Relaxed structures from a DFT study of these cases:
- MoCl5 adsorbed on a full inhibitor layer of 1-hexyne (bound by BuCCH → C6H9* + ½ H2; 5.6 per nm²) on bare TiN(100)
- the reaction MoCl5 → MoCl4* + Cl* at a full inhibitor layer of 1-hexyne (bound by BuCCH → C6H9* + ½ H2; 5.6 per nm²) on bare TiN(100)
- the reaction MoCl5 → MoCl5* (between the inhibitors) at a full inhibitor layer of 1-hexyne (bound by BuCCH → C6H9* + ½ H2; 5.6 per nm²) on bare TiN(100)
- MoCl5 adsorbed on a full inhibitor layer of 1-hexyne (bound by BuCCH → C6H9* + ½ H2; 5.6 per nm²), less one molecule per cell, on bare TiN(100)
- the reaction MoCl5 → MoCl4* + Cl* at a full inhibitor layer of 1-hexyne (bound by BuCCH → C6H9* + ½ H2; 5.6 per nm²), less one molecule per cell, on bare TiN(100)

They can include metastable forms and reference structures, such as a clean host or a free molecule. Learned potentials proposed many of the starting structures, and made any amorphous part.

A slab (C60Cl5H90MoN80Ti80, net moment 1.6 μB), relaxed in r2SCAN+rVV10 with the first 80 atoms held:
316
Lattice="13.3585 0 0 0 13.3585 0 0 0 32.5" pbc="T T F"
N 0 0 6
N 6.679 0 6
Ti 4.676 0.668 6
Ti 11.355 0.668 6
N 2.672 1.336 6
N 9.351 1.336 6
Ti 0.668 2.004 6
Ti 7.347 2.004 6
N 5.343 2.672 6
N 12.023 2.672 6
Ti 3.34 3.34 6
Ti 10.019 3.34 6
N 1.336 4.008 6
N 8.015 4.008 6
Ti 6.011 4.676 6
Ti 12.691 4.676 6
N 4.008 5.343 6
N 10.687 5.343 6
Ti 2.004 6.011 6
Ti 8.683 6.011 6
N 0 6.679 6
N 6.679 6.679 6
Ti 4.676 7.347 6
Ti 11.355 7.347 6
N 2.672 8.015 6
N 9.351 8.015 6
Ti 0.668 8.683 6
Ti 7.347 8.683 6
N 5.343 9.351 6
N 12.023 9.351 6
Ti 3.34 10.019 6
Ti 10.019 10.019 6
N 1.336 10.687 6
N 8.015 10.687 6
Ti 6.011 11.355 6
Ti 12.691 11.355 6
N 4.008 12.023 6
N 10.687 12.023 6
Ti 2.004 12.691 6
Ti 8.683 12.691 6
Ti 0 0 8.112
Ti 6.679 0 8.112
N 4.676 0.668 8.112
N 11.355 0.668 8.112
Ti 2.672 1.336 8.112
Ti 9.351 1.336 8.112
N 0.668 2.004 8.112
N 7.347 2.004 8.112
Ti 5.343 2.672 8.112
Ti 12.023 2.672 8.112
N 3.34 3.34 8.112
N 10.019 3.34 8.112
Ti 1.336 4.008 8.112
Ti 8.015 4.008 8.112
N 6.011 4.676 8.112
N 12.691 4.676 8.112
Ti 4.008 5.343 8.112
Ti 10.687 5.343 8.112
N 2.004 6.011 8.112
N 8.683 6.011 8.112
Ti 0 6.679 8.112
Ti 6.679 6.679 8.112
N 4.676 7.347 8.112
N 11.355 7.347 8.112
Ti 2.672 8.015 8.112
Ti 9.351 8.015 8.112
N 0.668 8.683 8.112
N 7.347 8.683 8.112
Ti 5.343 9.351 8.112
Ti 12.023 9.351 8.112
N 3.34 10.019 8.112
N 10.019 10.019 8.112
Ti 1.336 10.687 8.112
Ti 8.015 10.687 8.112
N 6.011 11.355 8.112
N 12.691 11.355 8.112
Ti 4.008 12.023 8.112
Ti 10.687 12.023 8.112
N 2.004 12.691 8.112
N 8.683 12.691 8.112
N 6.677 0.002 10.246
Ti 4.674 0.672 10.235
Ti 11.353 0.668 10.233
N 2.67 1.336 10.248
Ti 0.668 2.005 10.235
Ti 7.343 2.004 10.233
N 12.021 2.672 10.246
Ti 3.336 3.339 10.234
Ti 10.019 3.342 10.233
N 8.014 4.008 10.246
Ti 6.012 4.679 10.233
Ti 12.688 4.674 10.232
N 4.007 5.343 10.247
Ti 2.005 6.014 10.233
Ti 8.68 6.011 10.231
N 0.001 6.678 10.245
Ti 4.672 7.346 10.231
Ti 11.357 7.348 10.23
N 9.354 8.015 10.246
Ti 0.667 8.683 10.23
Ti 7.352 8.685 10.229
N 5.346 9.351 10.247
Ti 3.342 10.022 10.23
Ti 10.019 10.021 10.231
Ti 6.012 11.358 10.231
Ti 12.691 11.358 10.235
N 10.687 12.023 10.246
Ti 2.002 12.692 10.234
Ti 8.683 12.694 10.233
N -0.001 0.002 10.252
N 9.349 1.339 10.251
N 5.341 2.675 10.251
N 1.334 4.01 10.252
N 10.685 5.346 10.251
N 6.678 6.683 10.251
N 2.671 8.018 10.251
N 12.023 9.353 10.25
N 1.336 10.687 10.252
N 8.016 10.69 10.25
N 4.007 12.026 10.25
Ti 13.356 0.004 12.259
N 4.674 0.676 12.318
N 11.346 0.66 12.305
Ti 9.347 1.342 12.256
N 0.67 2.01 12.317
N 7.337 1.995 12.311
Ti 5.339 2.678 12.256
N 3.328 3.328 12.312
N 10.024 3.346 12.314
Ti 1.333 4.013 12.257
N 6.02 4.682 12.312
N 12.679 4.663 12.307
Ti 10.684 5.35 12.256
N 2.017 6.016 12.308
N 8.673 6.003 12.308
Ti 6.677 6.689 12.258
N 4.663 7.336 12.306
N 11.375 7.349 12.303
Ti 2.67 8.025 12.26
N 0.655 8.669 12.304
N 7.374 8.686 12.298
Ti 12.024 9.352 12.253
N 3.369 10.021 12.297
N 10.015 10.012 12.316
Ti 8.015 10.692 12.255
N 6.005 11.345 12.313
N 12.699 11.357 12.344
Ti 4.01 12.026 12.255
N 1.996 12.677 12.314
N 8.677 12.701 12.312
Ti 6.677 0.014 12.538
Ti 2.667 1.348 12.542
Ti 12.018 2.684 12.538
Ti 8.01 4.025 12.53
Ti 4.004 5.36 12.53
Ti -0.001 6.691 12.528
Ti 9.35 8.031 12.527
Ti 5.343 9.363 12.514
Ti 1.335 10.698 12.527
Ti 10.68 12.034 12.523
C 0.115 6.396 14.543
C 9.513 7.751 14.539
C 5.548 9.02 14.519
C 1.583 10.325 14.52
C 10.575 11.929 14.549
C 2.622 1.124 14.569
C 12.015 2.449 14.562
C 8.046 3.798 14.554
C 4.076 5.099 14.554
C 6.624 13.174 14.565
C 1.957 9.587 15.432
C 0.341 5.702 15.534
C 9.811 7.042 15.5
C 5.891 8.306 15.461
C 2.591 0.501 15.629
C 12.042 1.818 15.618
C 8.156 3.136 15.585
C 4.241 4.418 15.566
C 6.571 12.586 15.645
C 10.501 11.598 15.729
H 2.974 7.887 16.061
H 10.736 5.334 16.222
H 6.924 6.651 16.172
H 1.153 3.971 16.334
H 4.969 2.669 16.401
H 8.802 1.383 16.467
C 2.361 8.691 16.493
H 12.531 0.059 16.586
C 10.119 6.16 16.602
C 6.266 7.442 16.559
H 3.063 12.103 16.602
C 4.427 3.57 16.723
C 0.583 4.847 16.675
H 7.052 10.879 16.697
C 12.082 1.03 16.831
C 8.288 2.308 16.763
H 11.986 9.58 16.807
C 2.589 13.065 16.84
H 9.184 5.693 16.935
H 5.365 6.927 16.914
H 1.461 8.203 16.883
C 6.543 11.834 16.881
H 12.979 4.449 17.02
H 11.053 0.809 17.144
H 7.289 1.991 17.086
H 3.446 3.212 17.059
C 10.551 11.16 17.104
H 5.504 11.57 17.121
H 1.555 12.817 17.114
H 12.712 11.134 17.153
H 4.079 9.739 17.262
H 9.723 10.466 17.305
H 7.901 8.582 17.374
C 11.885 10.472 17.435
H 2.304 5.843 17.505
H 11.811 7.165 17.481
H 10.032 3.254 17.605
H 6.162 4.539 17.559
C 3.124 9.36 17.643
H 4.311 0.638 17.742
H 0.498 1.921 17.666
C 6.953 8.158 17.728
C 1.315 5.517 17.843
C 10.82 6.82 17.796
H 10.405 12.011 17.784
H 8.196 12.854 17.812
C 9.029 2.965 17.934
C 5.167 4.228 17.894
C 3.298 0.348 18.04
C 12.842 1.672 17.996
H 2.555 10.223 17.993
H 0.771 6.42 18.138
H 10.259 7.71 18.097
H 6.331 8.999 18.05
C 7.187 12.534 18.084
H 8.513 3.893 18.208
H 4.636 5.139 18.189
H 6.625 0.087 18.317
H 2.777 1.271 18.318
H 12.36 2.621 18.258
H 3.976 7.563 18.459
H 11.44 4.943 18.633
H 7.791 6.367 18.564
H 0.066 8.545 18.578
H 1.963 3.674 18.737
H 5.796 2.377 18.785
C 3.355 8.399 18.802
H 9.613 1.118 18.862
C 7.198 7.224 18.904
C 11.977 10.109 18.906
H 3.905 11.86 18.944
C 1.441 4.589 19.043
C 10.929 5.854 18.97
H 0.034 13.189 18.972
C 9.11 2.05 19.147
C 5.282 3.296 19.093
H 2.397 7.96 19.096
H 0.77 10.084 19.092
H 7.793 10.721 19.056
C 12.894 0.776 19.227
H 6.239 6.81 19.237
C 13.282 9.408 19.235
H 11.13 9.472 19.18
C 3.356 12.763 19.234
H 9.921 5.536 19.256
C 7.24 11.632 19.309
H 8.097 1.758 19.445
H 4.279 2.985 19.406
H 0.44 4.27 19.353
H 11.878 0.504 19.535
H 11.874 11.016 19.514
H 2.342 12.431 19.488
H 6.221 11.312 19.559
H 8.845 8.347 19.765
H 4.923 9.564 19.756
H 7.017 4.248 19.984
H 3.163 5.551 19.95
H 12.677 6.686 19.955
C 3.99 9.057 20.018
H 1.275 1.715 20.121
H 10.844 2.975 20.065
C 7.895 7.904 20.073
H 5.029 0.354 20.237
C 2.159 5.221 20.226
C 11.644 6.422 20.186
C 9.83 2.671 20.334
C 6.014 3.923 20.27
H 13.315 9.054 20.266
H 8.924 12.559 20.325
C 0.252 1.44 20.393
C 4.011 0.023 20.459
H 7.281 8.707 20.487
H 3.317 9.797 20.458
C 7.883 12.294 20.518
H 5.479 4.8 20.644
H 1.617 6.093 20.6
H 11.153 7.323 20.561
H 13.093 2.353 20.699
H 9.305 3.559 20.694
H 3.449 0.89 20.814
H 4.224 8.321 20.79
H 7.352 13.207 20.801
H 8.108 7.2 20.88
H 11.664 5.699 21.004
H 6.115 3.219 21.097
H 2.253 4.515 21.053
H 9.905 1.965 21.162
H 0.29 0.779 21.257
H 4.065 12.666 21.282
H 7.883 11.629 21.382
Cl 0.662 11.461 21.846
Cl 10.301 9.814 21.96
Cl 11.165 12.898 22.358
Mo 12.116 10.8 22.906
Cl 13.059 8.667 23.16
Cl 12.012 11.184 25.093

A slab (C60Cl5H90MoN80Ti80, net moment 1.7 μB), relaxed in r2SCAN+rVV10 with the first 80 atoms held:
316
Lattice="13.3585 0 0 0 13.3585 0 0 0 32.5" pbc="T T F"
N 0 0 6
N 6.679 0 6
Ti 4.676 0.668 6
Ti 11.355 0.668 6
N 2.672 1.336 6
N 9.351 1.336 6
Ti 0.668 2.004 6
Ti 7.347 2.004 6
N 5.343 2.672 6
N 12.023 2.672 6
Ti 3.34 3.34 6
Ti 10.019 3.34 6
N 1.336 4.008 6
N 8.015 4.008 6
Ti 6.011 4.676 6
Ti 12.691 4.676 6
N 4.008 5.343 6
N 10.687 5.343 6
Ti 2.004 6.011 6
Ti 8.683 6.011 6
N 0 6.679 6
N 6.679 6.679 6
Ti 4.676 7.347 6
Ti 11.355 7.347 6
N 2.672 8.015 6
N 9.351 8.015 6
Ti 0.668 8.683 6
Ti 7.347 8.683 6
N 5.343 9.351 6
N 12.023 9.351 6
Ti 3.34 10.019 6
Ti 10.019 10.019 6
N 1.336 10.687 6
N 8.015 10.687 6
Ti 6.011 11.355 6
Ti 12.691 11.355 6
N 4.008 12.023 6
N 10.687 12.023 6
Ti 2.004 12.691 6
Ti 8.683 12.691 6
Ti 0 0 8.112
Ti 6.679 0 8.112
N 4.676 0.668 8.112
N 11.355 0.668 8.112
Ti 2.672 1.336 8.112
Ti 9.351 1.336 8.112
N 0.668 2.004 8.112
N 7.347 2.004 8.112
Ti 5.343 2.672 8.112
Ti 12.023 2.672 8.112
N 3.34 3.34 8.112
N 10.019 3.34 8.112
Ti 1.336 4.008 8.112
Ti 8.015 4.008 8.112
N 6.011 4.676 8.112
N 12.691 4.676 8.112
Ti 4.008 5.343 8.112
Ti 10.687 5.343 8.112
N 2.004 6.011 8.112
N 8.683 6.011 8.112
Ti 0 6.679 8.112
Ti 6.679 6.679 8.112
N 4.676 7.347 8.112
N 11.355 7.347 8.112
Ti 2.672 8.015 8.112
Ti 9.351 8.015 8.112
N 0.668 8.683 8.112
N 7.347 8.683 8.112
Ti 5.343 9.351 8.112
Ti 12.023 9.351 8.112
N 3.34 10.019 8.112
N 10.019 10.019 8.112
Ti 1.336 10.687 8.112
Ti 8.015 10.687 8.112
N 6.011 11.355 8.112
N 12.691 11.355 8.112
Ti 4.008 12.023 8.112
Ti 10.687 12.023 8.112
N 2.004 12.691 8.112
N 8.683 12.691 8.112
N 6.679 0.002 10.244
Ti 4.678 0.671 10.234
Ti 11.355 0.669 10.23
N 2.673 1.336 10.246
Ti 0.67 2.006 10.231
Ti 7.347 2.006 10.234
N 12.022 2.673 10.243
Ti 3.34 3.34 10.234
Ti 10.016 3.344 10.234
N 8.015 4.009 10.248
Ti 6.015 4.678 10.237
Ti 12.69 4.676 10.231
N 4.008 5.343 10.248
Ti 2.006 6.013 10.235
Ti 8.682 6.011 10.236
N -0.001 6.679 10.244
Ti 4.674 7.345 10.233
Ti 11.352 7.349 10.233
N 9.351 8.015 10.246
Ti 0.666 8.681 10.231
Ti 7.35 8.684 10.235
N 5.345 9.351 10.245
Ti 3.341 10.021 10.231
Ti 10.018 10.019 10.232
N 1.335 10.687 10.246
Ti 6.012 11.357 10.232
Ti 12.691 11.357 10.232
N 10.687 12.023 10.242
Ti 2.004 12.691 10.23
Ti 8.682 12.694 10.232
N 0.001 0.002 10.251
N 9.351 1.339 10.252
N 5.344 2.675 10.253
N 1.337 4.01 10.251
N 10.686 5.346 10.252
N 6.68 6.682 10.252
N 2.671 8.017 10.251
N 12.022 9.353 10.251
N 8.016 10.689 10.252
N 4.009 12.025 10.251
Ti 0.002 0.005 12.256
N 4.678 0.675 12.319
N 11.354 0.663 12.302
Ti 9.354 1.34 12.258
N 0.673 2.011 12.31
N 7.345 1.997 12.313
Ti 5.344 2.677 12.259
N 3.335 3.327 12.311
N 10.022 3.346 12.319
Ti 1.338 4.013 12.256
N 6.019 4.681 12.322
N 12.686 4.667 12.306
Ti 10.684 5.346 12.258
N 2.01 6.016 12.319
N 8.679 6.005 12.323
Ti 6.68 6.684 12.258
N 4.668 7.333 12.308
N 11.358 7.353 12.315
Ti 2.669 8.018 12.257
N 0.658 8.671 12.303
N 7.355 8.689 12.316
Ti 12.024 9.353 12.255
N 3.349 10.024 12.304
N 10.016 10.014 12.313
Ti 8.016 10.692 12.258
N 6.007 11.348 12.312
N 12.696 11.36 12.326
Ti 4.009 12.026 12.255
N 1.999 12.676 12.302
N 8.681 12.699 12.31
Ti 6.685 0.012 12.542
Ti 2.676 1.345 12.529
Ti 12.032 2.683 12.519
Ti 4.01 5.356 12.535
Ti 13.348 6.688 12.522
Ti 9.352 8.031 12.545
Ti 5.339 9.366 12.517
Ti 1.336 10.7 12.521
Ti 10.689 12.033 12.52
Ti 8.019 4.014 12.554
C 2.578 1.106 14.547
C 12.009 2.503 14.539
C 13.346 6.479 14.547
C 5.323 9.133 14.535
C 1.404 10.432 14.536
C 10.6 11.959 14.535
C 7.992 3.811 14.582
C 4.002 5.111 14.565
C 9.378 7.89 14.571
C 6.634 13.214 14.56
C 2.311 0.538 15.605
C 11.795 2.021 15.648
C 3.931 4.506 15.634
C 0.193 5.968 15.645
C 5.361 8.485 15.578
C 1.505 9.748 15.552
C 7.858 3.331 15.707
C 9.394 7.406 15.701
C 10.421 11.701 15.722
C 6.434 12.726 15.671
H 2.128 7.984 16.442
H 6.049 6.816 16.595
C 1.615 8.914 16.727
H 1.039 12.642 16.653
H 4.434 2.866 16.815
H 0.438 4.273 16.815
C 5.433 7.706 16.791
H 5.371 11.341 16.755
C 1.954 13.222 16.833
H 10.469 1.03 16.879
C 11.475 1.465 16.941
H 2.764 3.349 16.885
C 3.784 3.75 16.861
C 0.556 5.361 16.906
H 10.016 5.854 16.918
C 6.134 12.109 16.942
H 6.612 2.348 17.033
C 7.635 2.744 17.014
C 9.388 6.753 16.991
H 4.435 7.315 17.026
H 0.606 8.611 17.034
H 8.282 1.866 17.137
H 1.63 5.539 17.051
C 10.287 11.387 17.122
H 2.727 12.48 17.073
H 12.144 0.623 17.161
H 8.373 6.382 17.181
H 11.816 9.877 17.271
H 9.488 10.647 17.255
H 7.016 11.572 17.314
H 12.417 11.509 17.472
H 4.876 0.376 17.62
H 3.326 9.903 17.582
H 1.061 1.605 17.739
H 6.977 8.879 17.727
C 11.587 10.843 17.735
H 9.963 12.272 17.685
H 10.94 3.364 17.8
C 2.337 9.565 17.909
C 1.756 0.807 18.026
H 7.279 4.628 17.993
H 10.871 7.941 18.02
C 5.994 8.473 17.992
C 5.645 13.071 18.035
C 11.52 2.48 18.088
H 3.506 5.478 18.129
H 12.123 5.527 18.108
H 12.551 2.822 18.228
C 7.826 3.702 18.199
C 4.055 4.53 18.155
H 5.115 4.797 18.213
C 13.166 5.854 18.152
H 13.15 6.948 18.163
C 9.844 7.6 18.186
H 5.357 9.336 18.209
H 1.786 10.459 18.216
H 2.707 1.293 18.256
H 8.881 3.982 18.279
H 9.224 8.5 18.254
H 6.479 0.34 18.361
H 3.103 7.762 18.79
H 4.2 11.754 18.92
H 6.744 6.731 18.977
H 0.271 12.974 19.023
C 2.464 8.603 19.084
H 9.943 1.563 19.214
C 6.113 7.593 19.225
C 11.46 10.725 19.245
C 5.096 12.304 19.23
C 1.234 0.085 19.26
H 2.585 3.458 19.284
H 1.481 8.17 19.298
C 10.976 1.888 19.377
H 4.196 2.798 19.419
H 6.284 2.83 19.404
C 3.637 3.739 19.387
H 0.451 4.239 19.412
C 0.487 5.334 19.412
H 1.547 5.599 19.357
H 10.355 5.897 19.382
C 7.338 3.106 19.514
C 9.752 6.807 19.484
H 5.132 7.178 19.484
H 12.896 9.123 19.493
H 10.569 10.138 19.488
H 5.837 11.557 19.539
H 1.918 12.626 19.517
H 11.527 0.975 19.627
H 8.723 6.464 19.619
H 7.867 2.171 19.728
H 11.269 11.717 19.663
H 0.207 10.734 19.755
C 12.68 10.113 19.907
H 4.052 0.619 20.13
H 7.617 8.855 20.137
H 0.407 1.845 20.209
H 3.984 9.719 20.156
Cl 8.539 12.594 20.158
H 10.558 3.809 20.281
C 3.012 9.259 20.342
C 6.693 8.343 20.412
C 4.776 13.208 20.409
C 1.07 1.012 20.455
C 11.033 2.86 20.544
H 7.013 5.026 20.474
H 11.232 7.905 20.625
C 7.495 4.068 20.684
C 3.84 4.503 20.687
H 3.269 5.436 20.69
C 13.268 5.865 20.712
C 10.196 7.58 20.716
H 2.339 10.043 20.698
H 5.681 0.348 20.763
H 2.029 1.431 20.765
H 12.062 3.08 20.835
H 4.888 4.76 20.836
H 12.213 5.614 20.816
H -0.001 6.953 20.768
H 6.006 9.109 20.772
H 8.546 4.269 20.896
H 9.583 8.468 20.877
H 12.536 10.003 20.983
H 3.136 8.536 21.15
H 4.356 12.646 21.246
H 0.639 0.491 21.311
H 6.915 7.68 21.25
H 10.519 2.461 21.42
H 3.517 3.915 21.547
H 7.05 3.661 21.592
H 0.436 5.447 21.572
H 10.119 6.964 21.614
Cl 11.195 12.826 22.141
Mo 8.98 12.603 22.55
Cl 7.711 1.106 22.709
Cl 8.053 10.55 22.656
Cl 9.363 12.607 24.837

A slab (C60H90N80Ti80), relaxed in r2SCAN+rVV10 with the first 80 atoms held:
310
Lattice="13.3585 0 0 0 13.3585 0 0 0 30" pbc="T T F"
N 0 0 6
N 6.679 0 6
Ti 4.676 0.668 6
Ti 11.355 0.668 6
N 2.672 1.336 6
N 9.351 1.336 6
Ti 0.668 2.004 6
Ti 7.347 2.004 6
N 5.343 2.672 6
N 12.023 2.672 6
Ti 3.34 3.34 6
Ti 10.019 3.34 6
N 1.336 4.008 6
N 8.015 4.008 6
Ti 6.011 4.676 6
Ti 12.691 4.676 6
N 4.008 5.343 6
N 10.687 5.343 6
Ti 2.004 6.011 6
Ti 8.683 6.011 6
N 0 6.679 6
N 6.679 6.679 6
Ti 4.676 7.347 6
Ti 11.355 7.347 6
N 2.672 8.015 6
N 9.351 8.015 6
Ti 0.668 8.683 6
Ti 7.347 8.683 6
N 5.343 9.351 6
N 12.023 9.351 6
Ti 3.34 10.019 6
Ti 10.019 10.019 6
N 1.336 10.687 6
N 8.015 10.687 6
Ti 6.011 11.355 6
Ti 12.691 11.355 6
N 4.008 12.023 6
N 10.687 12.023 6
Ti 2.004 12.691 6
Ti 8.683 12.691 6
Ti 0 0 8.112
Ti 6.679 0 8.112
N 4.676 0.668 8.112
N 11.355 0.668 8.112
Ti 2.672 1.336 8.112
Ti 9.351 1.336 8.112
N 0.668 2.004 8.112
N 7.347 2.004 8.112
Ti 5.343 2.672 8.112
Ti 12.023 2.672 8.112
N 3.34 3.34 8.112
N 10.019 3.34 8.112
Ti 1.336 4.008 8.112
Ti 8.015 4.008 8.112
N 6.011 4.676 8.112
N 12.691 4.676 8.112
Ti 4.008 5.343 8.112
Ti 10.687 5.343 8.112
N 2.004 6.011 8.112
N 8.683 6.011 8.112
Ti 0 6.679 8.112
Ti 6.679 6.679 8.112
N 4.676 7.347 8.112
N 11.355 7.347 8.112
Ti 2.672 8.015 8.112
Ti 9.351 8.015 8.112
N 0.668 8.683 8.112
N 7.347 8.683 8.112
Ti 5.343 9.351 8.112
Ti 12.023 9.351 8.112
N 3.34 10.019 8.112
N 10.019 10.019 8.112
Ti 1.336 10.687 8.112
Ti 8.015 10.687 8.112
N 6.011 11.355 8.112
N 12.691 11.355 8.112
Ti 4.008 12.023 8.112
Ti 10.687 12.023 8.112
N 2.004 12.691 8.112
N 8.683 12.691 8.112
N 6.678 0.002 10.247
Ti 4.674 0.672 10.234
Ti 11.353 0.668 10.233
N 2.67 1.337 10.248
Ti 0.668 2.006 10.234
Ti 7.344 2.004 10.233
N 12.021 2.672 10.247
Ti 3.336 3.34 10.233
Ti 10.018 3.342 10.232
N 8.014 4.009 10.247
Ti 6.012 4.679 10.232
Ti 12.688 4.675 10.23
N 4.008 5.344 10.248
Ti 2.005 6.014 10.231
Ti 8.68 6.012 10.23
N 0.001 6.679 10.248
Ti 4.673 7.348 10.231
Ti 11.357 7.349 10.229
N 9.353 8.016 10.246
Ti 0.667 8.684 10.231
Ti 7.35 8.687 10.229
N 5.345 9.352 10.248
Ti 3.341 10.023 10.231
Ti 10.019 10.022 10.231
Ti 6.011 11.358 10.232
Ti 12.691 11.357 10.236
N 10.687 12.023 10.247
Ti 2.001 12.692 10.234
Ti 8.682 12.695 10.234
N 13.357 0.003 10.251
N 9.349 1.339 10.251
N 5.341 2.675 10.251
N 1.334 4.01 10.252
N 10.685 5.346 10.25
N 6.678 6.683 10.251
N 2.671 8.019 10.251
N 12.023 9.354 10.251
N 1.336 10.688 10.252
N 8.015 10.691 10.25
N 4.007 12.027 10.251
Ti 13.355 0.006 12.256
N 4.677 0.676 12.318
N 11.345 0.659 12.311
Ti 9.348 1.34 12.254
N 0.673 2.01 12.316
N 7.337 1.997 12.315
Ti 5.34 2.679 12.255
N 3.328 3.331 12.314
N 10.028 3.345 12.313
Ti 1.332 4.015 12.257
N 6.024 4.682 12.311
N 12.677 4.664 12.307
Ti 10.684 5.352 12.254
N 2.021 6.016 12.307
N 8.672 6.005 12.312
Ti 6.677 6.689 12.256
N 4.664 7.338 12.31
N 11.376 7.349 12.307
Ti 2.67 8.024 12.256
N 0.656 8.67 12.311
N 7.37 8.687 12.303
Ti 12.024 9.35 12.254
N 3.362 10.023 12.307
N 10.012 10.011 12.314
Ti 8.015 10.693 12.254
N 6.003 11.347 12.316
N 12.7 11.357 12.338
Ti 4.007 12.027 12.254
N 1.994 12.679 12.316
N 8.683 12.699 12.32
Ti 6.673 0.017 12.522
Ti 2.664 1.352 12.522
Ti 12.014 2.689 12.515
Ti 8.009 4.028 12.512
Ti 4.002 5.362 12.513
Ti -0.001 6.69 12.511
Ti 9.346 8.033 12.505
Ti 5.341 9.366 12.506
Ti 1.332 10.7 12.518
Ti 10.683 12.03 12.51
C 0.155 6.337 14.539
C 9.524 7.759 14.537
C 5.538 9.036 14.532
C 1.53 10.352 14.54
C 2.674 1.101 14.566
C 12.061 2.424 14.558
C 8.101 3.784 14.553
C 4.119 5.077 14.551
C 10.643 11.839 14.557
C 6.652 13.159 14.568
C 4.375 4.388 15.536
C 0.435 5.626 15.502
C 9.872 7.076 15.497
C 5.906 8.329 15.468
C 1.863 9.628 15.476
C 2.772 0.448 15.602
C 12.217 1.743 15.568
C 8.325 3.115 15.558
C 6.699 12.55 15.633
C 10.603 11.44 15.716
H 7.006 6.693 16.125
H 2.823 7.899 16.115
H 1.385 3.926 16.225
H 10.931 5.431 16.187
H 5.293 2.686 16.285
H 13.042 0.022 16.361
H 9.201 1.415 16.352
C 6.324 7.449 16.54
C 2.245 8.728 16.546
H 3.531 12.099 16.486
C 0.749 4.738 16.604
C 10.261 6.205 16.586
H 7.435 10.883 16.606
C 12.42 0.862 16.701
C 8.588 2.259 16.697
C 4.669 3.513 16.653
C 6.801 11.749 16.837
C 2.921 12.965 16.773
H 13.181 4.252 16.935
H 9.37 5.67 16.938
H 5.448 6.895 16.897
H 11.458 0.415 16.983
H 7.641 1.816 17.031
H 3.735 3.047 16.99
H 1.336 8.271 16.959
H 12.369 9.723 17.034
H 1.944 12.548 17.048
C 10.607 10.967 17.085
H 5.816 11.329 17.082
H 9.938 10.1 17.169
H 3.985 9.776 17.253
H 11.886 7.347 17.417
H 7.942 8.608 17.353
H 12.698 11.398 17.405
H 10.253 3.333 17.537
H 6.337 4.58 17.498
H 2.402 5.816 17.46
H 0.689 1.911 17.636
C 11.999 10.581 17.605
H 4.534 0.693 17.689
C 7.007 8.163 17.712
C 3.053 9.382 17.672
H 10.188 11.741 17.744
C 5.369 4.193 17.834
C 1.439 5.416 17.793
C 10.942 6.91 17.762
H 8.339 12.915 17.783
C 13.07 1.513 17.924
C 9.283 2.951 17.873
C 3.555 0.3 17.982
H 0.838 6.272 18.118
H 10.311 7.742 18.096
H 6.374 8.988 18.051
H 2.493 10.236 18.065
C 7.373 12.48 18.055
H 12.465 2.369 18.244
H 8.693 3.822 18.18
H 4.778 5.059 18.154
H 2.946 1.166 18.266
H 6.722 13.322 18.319
H 3.991 7.598 18.416
H 7.914 6.392 18.523
H 2.226 3.599 18.623
H 11.797 5.112 18.56
H 10.051 1.144 18.737
H 6.137 2.374 18.676
H 0.473 13.042 18.742
C 3.353 8.403 18.799
C 11.188 5.951 18.919
C 7.284 7.219 18.873
H 8.117 10.677 18.942
H 4.306 11.855 18.866
C 5.558 3.244 19.009
C 1.639 4.461 18.962
C 13.224 0.532 19.077
C 9.464 2.014 19.058
H 2.423 7.92 19.114
H 0.441 9.112 19.092
C 11.972 10.27 19.094
H 10.231 5.513 19.227
H 6.341 6.762 19.194
C 3.707 12.72 19.17
H 12.242 0.115 19.333
H 4.582 2.854 19.317
H 0.667 4.059 19.269
H 11.287 9.435 19.277
C 7.538 11.553 19.251
H 8.486 1.622 19.357
H 2.722 12.319 19.443
C 13.348 9.937 19.649
H 0.663 10.794 19.563
H 11.555 11.128 19.635
H 6.555 11.173 19.552
H 4.948 9.546 19.729
H 12.818 7.042 19.846
H 8.888 8.374 19.775
H 7.227 4.287 19.926
H 3.3 5.511 19.886
H 11.113 3.078 19.989
C 4.011 9.056 20.005
H 5.33 0.421 20.144
H 1.476 1.579 20.082
C 11.861 6.594 20.121
C 7.944 7.902 20.062
C 6.248 3.889 20.203
C 2.322 5.106 20.159
H 9.22 12.561 20.176
C 0.497 1.153 20.315
C 10.135 2.67 20.256
C 4.343 0.019 20.386
H 3.358 9.818 20.44
C 8.219 12.212 20.442
H 11.238 7.387 20.544
H 7.3 8.683 20.474
H 9.531 3.495 20.642
H 5.656 4.719 20.598
H 1.725 5.932 20.555
H 13.234 1.959 20.712
H 13.306 9.647 20.701
H 3.733 0.849 20.752
H 4.237 8.323 20.784
H 7.653 13.078 20.796
H 12.049 5.863 20.911
H 8.16 7.19 20.863
H 6.396 3.171 21.014
H 2.473 4.387 20.968
H 0.635 0.415 21.108
H 10.281 1.956 21.07
H 4.465 12.667 21.206
H 8.32 11.516 21.277
